Relaxed structures from a DFT study of O on C's site next to a vacancy of Si in SiC (P63mc); 4H polytype, on the hexagonal site of C and the quasi-cubic site of Si

They can include metastable forms, forms that only their symmetry keeps from distorting, and reference structures, such as a clean host or a free molecule. Many lattices were held, and may come from another functional. Learned potentials proposed many of the starting structures, and made any amorphous part.

A supercell with the defect (79 C, 1 O and 79 Si atoms, charge -1, net moment 1 μB), relaxed in HSE06:
159
Lattice="-6.1558 10.6622 0 7.6948 -2.6655 -10.0772 -12.3116 -5.3311 0" pbc="T T T"
Si -3.065 -5.329 -10.055
Si -1.514 -2.655 -10.063
Si -6.149 -0.016 -10.071
Si -3.07 0 -10.075
C -6.158 -5.331 -8.184
C -3.083 -5.333 -8.178
C -7.695 -2.666 -8.187
C -4.616 -2.666 -8.186
C -1.538 -2.655 -8.182
C 1.537 -2.66 -8.188
C 4.618 -2.664 -8.187
C -9.229 -0.001 -8.187
C -6.155 -0.002 -8.184
C -3.08 0.007 -8.188
C -0.001 0.006 -8.187
C 3.077 0.006 -8.184
C -10.766 2.669 -8.19
C -7.672 2.676 -8.219
C -4.645 2.682 -8.224
C -1.548 2.674 -8.194
C 1.537 2.669 -8.187
C -3.083 5.336 -8.191
C 0.003 5.333 -8.187
C -6.175 5.338 -8.07
Si -4.614 -6.214 -7.555
Si -6.156 -3.555 -7.557
Si -3.067 -3.555 -7.559
Si 0 -3.595 -7.581
Si -7.693 -0.895 -7.551
Si -4.614 -0.89 -7.556
Si -1.538 -0.889 -7.556
Si 1.536 -0.898 -7.564
Si 4.612 -0.89 -7.561
Si -9.224 1.782 -7.57
Si -6.156 1.78 -7.561
Si -3.09 1.789 -7.572
Si -0.008 1.78 -7.563
Si 3.075 1.777 -7.557
Si 1.536 4.445 -7.557
Si -7.656 4.477 -7.57
Si -4.67 4.488 -7.59
Si -1.555 4.456 -7.566
Si -3.092 7.107 -7.567
Si -0.002 7.109 -7.562
C -7.699 -6.221 -5.659
C -9.234 -3.554 -5.658
C -6.159 -3.556 -5.658
C -3.075 -3.555 -5.664
C -10.771 -0.888 -5.663
C -7.694 -0.898 -5.654
C -4.619 -0.889 -5.664
C -1.544 -0.881 -5.659
C 1.538 -0.883 -5.657
C -12.311 1.776 -5.664
C -9.23 1.777 -5.676
C -6.159 1.782 -5.672
C -3.087 1.781 -5.673
C -0.006 1.779 -5.667
C -10.782 4.442 -5.656
C -7.722 4.428 -5.651
C -4.603 4.433 -5.662
C -1.537 4.445 -5.665
C -6.159 7.132 -5.653
C -3.081 7.108 -5.662
Si -6.16 5.334 -5.082
Si -6.16 -5.331 -5.042
Si -7.693 -2.674 -5.02
Si -4.61 -2.667 -5.038
Si -1.532 -2.662 -5.037
Si -9.23 0.003 -5.043
Si -6.156 0.006 -5.036
Si -3.083 0.004 -5.038
Si -0.003 0.003 -5.042
Si 3.076 0 -5.044
Si -10.769 2.664 -5.044
Si -7.697 2.673 -5.036
Si -4.618 2.676 -5.039
Si -1.545 2.67 -5.046
Si 1.534 2.666 -5.044
Si -9.232 5.329 -5.037
Si -3.084 5.326 -5.044
Si 0 5.329 -5.041
Si -4.625 7.997 -5.043
Si -1.543 7.991 -5.045
C -10.773 -2.67 -3.161
C -4.616 -2.671 -3.165
C -9.227 0.001 -3.163
C -6.163 0.005 -3.165
C -10.768 2.661 -3.153
C -1.541 2.664 -3.153
C -6.158 5.331 -3.163
C -9.228 -5.337 -3.133
C -7.69 -2.689 -3.102
C -12.307 -0.004 -3.148
C -3.083 0 -3.147
C 0.002 0 -3.147
C -13.847 2.659 -3.15
C -7.696 2.663 -3.146
C -4.62 2.662 -3.148
C -12.316 5.326 -3.133
C -9.24 5.334 -3.144
C -3.076 5.331 -3.148
C -7.698 8.001 -3.145
C -4.614 7.996 -3.147
Si -7.692 -4.463 -2.553
Si -10.773 -4.436 -2.529
Si -12.309 -1.783 -2.518
Si -9.231 -1.773 -2.517
Si -6.134 -1.762 -2.463
Si -3.087 -1.78 -2.506
Si -13.848 0.88 -2.52
Si -10.763 0.882 -2.517
Si -7.688 0.886 -2.517
Si -4.627 0.884 -2.504
Si -1.543 0.887 -2.52
Si -15.388 3.536 -2.522
Si -12.305 3.539 -2.524
Si -9.228 3.556 -2.52
Si -6.156 3.558 -2.524
Si -3.082 3.552 -2.521
Si -10.77 6.234 -2.526
Si -7.693 6.222 -2.526
Si -4.621 6.214 -2.528
Si -6.155 8.882 -2.52
C -9.399 -1.671 -0.688
C -6.029 -1.69 -0.686
O -13.855 5.911 -0.748
C -10.723 -4.44 -0.631
C -12.318 -1.787 -0.62
C -13.844 0.885 -0.622
C -10.772 0.902 -0.621
C -7.686 0.901 -0.624
C -4.605 0.921 -0.613
C -1.523 0.888 -0.622
C -15.38 3.541 -0.623
C -12.312 3.551 -0.625
C -9.234 3.563 -0.623
C -6.154 3.563 -0.624
C -3.073 3.562 -0.622
C -10.812 6.232 -0.634
C -7.701 6.224 -0.625
C -4.617 6.217 -0.625
C -9.208 8.877 -0.614
C -6.137 8.885 -0.621
Si -12.301 -0.007 0
Si -6.152 -0.04 -0.016
Si -3.084 -0.005 -0.006
Si -7.691 2.665 -0.004
Si -4.614 2.672 -0.001
Si -1.544 2.664 0
Si -18.454 5.329 -0.001
Si -15.402 5.291 -0.002
Si -12.29 5.305 -0.007
Si -9.249 5.34 -0.006
Si -6.163 5.331 -0.003
Si -3.077 5.33 -0.002
Si -10.822 8.041 -0.014
Si -7.689 8.001 -0.002
Si -4.616 7.985 0.001
